Relaxed point defects in RbAlCuGaS4 (C2/c)

Each is one defect in a periodic cell, named by the atoms that it adds and removes. Nearby atoms may have rearranged, and its site needn't be the most stable one. Unless it was free, the lattice is the bulk crystal's, which may come from another functional.

P in place of one S atom (Al16Cu16Ga16PRb16S63, charge -1), relaxed in r2SCAN:
128
Lattice="10.5633 0 -0.0015 0 10.6114 0 -2.638 0 25.5801" pbc="T T T"
S 1.905 0.58 1.215
S 9.988 3.389 1.221
S 7.183 5.897 1.215
S 4.701 8.688 1.221
Rb 7.228 0.629 1.647
Rb 4.666 3.346 1.616
Rb 1.946 5.931 1.636
Rb 9.935 8.658 1.617
Al 8.575 4.63 2.548
Al 3.298 9.944 2.538
Al 0.656 1.977 2.563
Al 5.945 7.287 2.552
S 9.849 0.638 3.713
S 4.599 0.69 3.747
S 2.059 3.303 3.714
S 7.247 3.273 3.714
S 4.588 5.962 3.749
S 9.894 6.02 3.712
S 1.98 8.601 3.748
S 7.314 8.599 3.751
Cu 0.653 4.613 4.991
Cu 5.958 4.632 5.047
Cu 5.937 9.937 4.995
Ga 3.251 1.94 5.136
Ga 8.672 2.072 5.142
Ga 8.558 7.233 5.128
Ga 3.339 7.34 5.094
Cu 0.652 9.971 5.051
S 7.278 0.62 6.332
S 2.018 5.944 6.326
S 4.618 3.309 6.395
P 9.903 3.483 6.389
S 9.902 8.611 6.395
S 4.618 8.694 6.397
S 1.963 0.619 6.465
S 7.231 5.937 6.465
Ga 0.566 2.077 7.647
Ga 5.987 1.944 7.654
Cu 3.284 4.635 7.73
Ga 0.688 7.237 7.662
Ga 5.905 7.336 7.688
Cu 8.59 9.967 7.726
Cu 8.591 4.612 7.781
Cu 3.306 9.939 7.783
S 4.641 0.694 9.044
S 4.659 5.962 9.041
S 1.926 8.604 9.042
S 7.261 8.597 9.041
S -0.604 0.635 9.073
S 1.997 3.272 9.073
S 7.181 3.305 9.075
S -0.651 6.022 9.074
Al 8.587 1.975 10.219
Al 0.67 4.631 10.236
Al 3.296 7.286 10.234
Al 5.943 9.943 10.246
Rb 2.011 0.632 11.14
Rb 4.575 3.345 11.172
Rb 7.3 5.931 11.151
Rb -0.697 8.66 11.171
S 7.34 0.577 11.566
S -0.749 3.393 11.558
S 2.066 5.89 11.57
S 4.535 8.693 11.56
S 3.385 1.908 14.022
S 5.863 4.718 14.02
S 8.668 7.218 14.022
S 0.584 10.024 14.018
Rb 8.613 1.966 14.337
Rb 0.629 4.662 14.345
Rb 3.331 7.273 14.345
Rb 5.909 9.967 14.35
Al 1.981 0.661 15.319
Al 4.623 3.316 15.328
Al 7.264 5.968 15.317
Al -0.655 8.624 15.329
S 0.663 2.012 16.535
S 5.999 1.992 16.524
S 8.567 4.606 16.536
S 3.259 4.652 16.522
S 0.717 7.296 16.525
S 5.946 7.317 16.535
S 3.287 9.912 16.538
S 8.541 9.957 16.521
Cu -0.663 0.657 17.846
Cu 4.621 0.67 17.801
Cu -0.661 5.975 17.802
Cu 4.619 5.963 17.846
Ga 2.016 3.285 17.868
Ga 7.233 3.343 17.902
Ga 1.95 8.65 17.902
Ga 7.297 8.591 17.868
S 0.686 4.67 19.13
S 5.967 9.977 19.13
S 3.303 1.932 19.179
S -1.977 1.987 19.18
S 5.92 4.67 19.228
S -1.979 7.238 19.179
S 3.303 7.294 19.179
S 0.637 9.975 19.229
Cu 7.27 0.657 20.528
Ga -0.626 3.345 20.459
Ga 4.591 3.283 20.491
Cu 1.989 5.962 20.529
Ga -0.691 8.589 20.492
Ga 4.656 8.65 20.458
Cu 1.985 0.67 20.575
Cu 7.267 5.976 20.574
S 0.609 1.994 21.836
S 5.942 2.01 21.824
S -1.961 4.608 21.824
S 3.345 4.649 21.836
S 0.66 7.314 21.824
S 5.891 7.299 21.835
S 3.321 9.914 21.823
S -1.937 9.956 21.837
Al 4.625 0.662 23.045
Al 1.982 3.317 23.036
Al -0.658 5.969 23.046
Al 7.264 8.623 23.034
Rb -2.007 1.967 24.021
Rb 5.976 4.663 24.015
Rb 3.275 7.273 24.014
Rb 0.695 9.968 24.01
S 3.226 1.914 24.344
S 0.738 4.715 24.346
S -2.057 7.222 24.346
S 6.018 10.018 24.346

P in place of one S atom (Al16Cu16Ga16PRb16S63, charge +1), relaxed in r2SCAN:
128
Lattice="10.5633 0 -0.0015 0 10.6114 0 -2.638 0 25.5801" pbc="T T T"
S 1.914 0.617 1.233
S 9.978 3.401 1.232
S 7.166 5.904 1.213
S 4.67 8.687 1.231
Rb 7.196 0.625 1.571
Rb 4.583 3.314 1.583
Rb 1.937 5.943 1.57
Rb 9.898 8.625 1.561
Al 0.621 1.967 2.542
Al 8.538 4.629 2.516
Al 5.913 7.28 2.535
Al 3.281 9.945 2.536
S 9.826 0.615 3.701
S 7.219 3.269 3.701
S 4.557 5.947 3.744
S 9.847 5.998 3.75
S 7.279 8.606 3.739
S 4.582 0.693 3.762
S 1.951 3.283 3.821
S 1.956 8.596 3.752
Cu 5.941 4.635 5.031
Cu 0.638 4.691 5.045
Cu 5.926 9.941 5.027
Cu 0.642 9.97 5.046
Ga 8.637 2.046 5.055
Ga 3.325 7.334 5.07
Ga 8.528 7.28 5.121
Ga 3.256 1.929 5.153
S 7.287 0.626 6.327
S 4.612 3.322 6.386
P 9.882 3.431 6.392
S 2.014 5.952 6.387
S 7.211 5.958 6.438
S 9.893 8.626 6.395
S 4.603 8.685 6.402
S 1.958 0.603 6.46
Ga 5.98 1.959 7.632
Ga 0.626 2.049 7.672
Cu 8.636 4.665 7.744
Ga 0.686 7.296 7.691
Ga 5.902 7.341 7.712
Cu 8.575 9.983 7.735
Cu 3.308 4.642 7.755
Cu 3.314 9.937 7.791
S -0.592 0.646 9.049
S 4.651 0.718 9.023
S 7.262 3.315 8.98
S 7.268 8.614 9.031
S 2.001 3.282 9.069
S -0.636 6.036 9.074
S 4.675 5.965 9.054
S 1.936 8.63 9.066
Al 8.613 1.987 10.224
Al 5.951 9.969 10.245
Al 0.689 4.646 10.264
Al 3.312 7.299 10.254
Rb 2.024 0.654 11.206
Rb 4.631 3.34 11.205
Rb 7.295 5.959 11.217
Rb -0.689 8.676 11.231
S 7.337 0.626 11.54
S -0.742 3.406 11.542
S 4.554 8.717 11.547
S 2.081 5.901 11.568
S 3.39 1.916 14.023
S 5.868 4.724 14.023
S 8.671 7.223 14.028
S 0.585 10.033 14.024
Rb 8.618 1.974 14.364
Rb 0.637 4.669 14.371
Rb 3.338 7.28 14.368
Rb 5.919 9.979 14.37
Al 1.986 0.669 15.327
Al 4.626 3.323 15.335
Al 7.266 5.973 15.328
Al -0.653 8.63 15.338
S 0.661 2.018 16.536
S 5.999 1.993 16.524
S 8.574 4.607 16.536
S 3.261 4.659 16.525
S 0.718 7.296 16.526
S 5.943 7.325 16.537
S 3.294 9.913 16.537
S 8.543 9.965 16.525
Cu -0.661 0.662 17.844
Cu 4.622 0.672 17.798
Cu -0.661 5.977 17.799
Cu 4.62 5.968 17.843
Ga 2.015 3.29 17.869
Ga 7.233 3.346 17.901
Ga 7.298 8.597 17.869
Ga 1.951 8.653 17.901
S 0.685 4.677 19.128
S 5.966 9.983 19.128
S 3.304 1.933 19.173
S -1.978 1.989 19.176
S 5.918 4.673 19.222
S -1.978 7.238 19.174
S 3.302 7.295 19.175
S 0.637 9.979 19.223
Cu 7.266 0.663 20.521
Ga -0.626 3.347 20.456
Ga 4.59 3.286 20.488
Cu 1.985 5.968 20.522
Ga -0.692 8.592 20.488
Ga 4.653 8.653 20.455
Cu 1.986 0.671 20.56
Cu 7.267 5.977 20.559
S 0.611 1.993 21.827
S 5.941 2.014 21.82
S -1.966 4.608 21.817
S 3.338 4.651 21.828
S 0.66 7.319 21.82
S 5.892 7.299 21.824
S 3.315 9.915 21.817
S -1.943 9.957 21.828
Al 4.62 0.665 23.034
Al 1.977 3.32 23.027
Al -0.661 5.969 23.033
Al 7.259 8.624 23.023
Rb -2.012 1.97 23.985
Rb 5.965 4.663 23.977
Rb 3.267 7.277 23.982
Rb 0.686 9.971 23.978
S 3.221 1.92 24.339
S 0.73 4.715 24.344
S -2.058 7.225 24.338
S 6.014 10.021 24.34

P in place of one S atom (Al16Cu16Ga16PRb16S63, atomic moments summing to 0.7 μB), relaxed in r2SCAN:
128
Lattice="10.5633 0 -0.0015 0 10.6114 0 -2.638 0 25.5801" pbc="T T T"
S 1.916 0.606 1.23
S 9.989 3.395 1.23
S 7.176 5.897 1.216
S 4.688 8.687 1.23
Rb 7.213 0.623 1.591
Rb 4.614 3.323 1.592
Rb 1.945 5.938 1.583
Rb 9.92 8.636 1.574
Al 8.553 4.625 2.525
Al 5.93 7.281 2.543
Al 3.29 9.94 2.538
Al 0.633 1.965 2.553
S 9.833 0.622 3.714
S 7.228 3.269 3.705
S 4.572 5.948 3.747
S 9.858 6.009 3.737
S 7.301 8.606 3.737
S 4.591 0.691 3.753
S 1.978 3.288 3.801
S 1.971 8.591 3.755
Cu 5.948 4.629 5.039
Cu 0.639 4.68 5.028
Cu 5.931 9.934 5.002
Cu 0.65 9.967 5.045
Ga 3.259 1.924 5.148
Ga 8.637 2.046 5.085
Ga 3.342 7.335 5.084
Ga 8.543 7.278 5.124
S 7.287 0.612 6.322
S 4.621 3.306 6.391
P 9.898 3.433 6.393
S 2.022 5.953 6.369
S 7.218 5.958 6.439
S -0.661 8.624 6.4
S 4.618 8.686 6.399
S 1.963 0.603 6.463
Ga 5.991 1.938 7.637
Ga 0.62 2.043 7.678
Cu 3.307 4.631 7.74
Cu 8.622 4.657 7.745
Ga 0.693 7.279 7.68
Ga 5.899 7.337 7.71
Cu 8.585 9.971 7.733
Cu 3.314 9.934 7.787
S 4.652 0.703 9.027
S 7.252 3.305 8.998
S 7.268 8.6 9.034
S -0.59 0.633 9.061
S 2.009 3.275 9.073
S -0.633 6.022 9.067
S 4.67 5.955 9.053
S 1.935 8.617 9.06
Al 8.608 1.972 10.224
Al 3.309 7.289 10.249
Al 5.95 9.951 10.245
Al 0.686 4.632 10.257
Rb 2.022 0.638 11.191
Rb 4.62 3.334 11.197
Rb 7.295 5.945 11.204
Rb -0.693 8.664 11.216
S 7.339 0.603 11.549
S -0.746 3.395 11.548
S 2.078 5.888 11.569
S 4.549 8.703 11.554
S 3.389 1.91 14.025
S 5.865 4.718 14.021
S 8.67 7.217 14.027
S 0.583 10.026 14.023
Rb 8.617 1.966 14.373
Rb 0.63 4.665 14.382
Rb 3.337 7.272 14.378
Rb 5.913 9.974 14.383
Al 1.984 0.662 15.329
Al 4.626 3.317 15.338
Al 7.264 5.967 15.328
Al -0.654 8.624 15.34
S 0.664 2.012 16.539
S 6.002 1.991 16.527
S 8.569 4.604 16.539
S 3.26 4.651 16.527
S 0.719 7.295 16.528
S 5.946 7.318 16.539
S 3.288 9.91 16.541
S 8.541 9.957 16.526
Cu -0.661 0.656 17.848
Cu 4.621 0.671 17.801
Cu -0.662 5.975 17.802
Cu 4.62 5.962 17.848
Ga 2.016 3.283 17.875
Ga 7.233 3.343 17.908
Ga 1.95 8.649 17.908
Ga 7.298 8.59 17.875
S 0.686 4.672 19.128
S 5.968 9.979 19.128
S 3.303 1.928 19.178
S -1.978 1.984 19.179
S 5.92 4.671 19.229
S -1.978 7.234 19.179
S 3.304 7.292 19.179
S 0.638 9.977 19.229
Ga -0.626 3.345 20.45
Cu 7.269 0.656 20.526
Ga 4.59 3.282 20.484
Cu 1.988 5.962 20.525
Ga -0.691 8.588 20.485
Ga 4.658 8.651 20.45
Cu 1.985 0.67 20.573
Cu 7.268 5.975 20.572
S 0.608 1.994 21.831
S 5.942 2.01 21.82
S -1.961 4.606 21.819
S 3.345 4.648 21.831
S 0.66 7.314 21.819
S 5.89 7.297 21.83
S 3.321 9.912 21.817
S -1.937 9.955 21.831
Al 4.623 0.662 23.035
Al 1.982 3.316 23.025
Al -0.658 5.967 23.035
Al 7.262 8.622 23.022
Rb -2.01 1.964 23.982
Rb 5.975 4.663 23.976
Rb 3.27 7.27 23.98
Rb 0.695 9.969 23.974
S 3.223 1.915 24.343
S 0.736 4.713 24.344
S -2.058 7.221 24.341
S 6.02 10.02 24.342
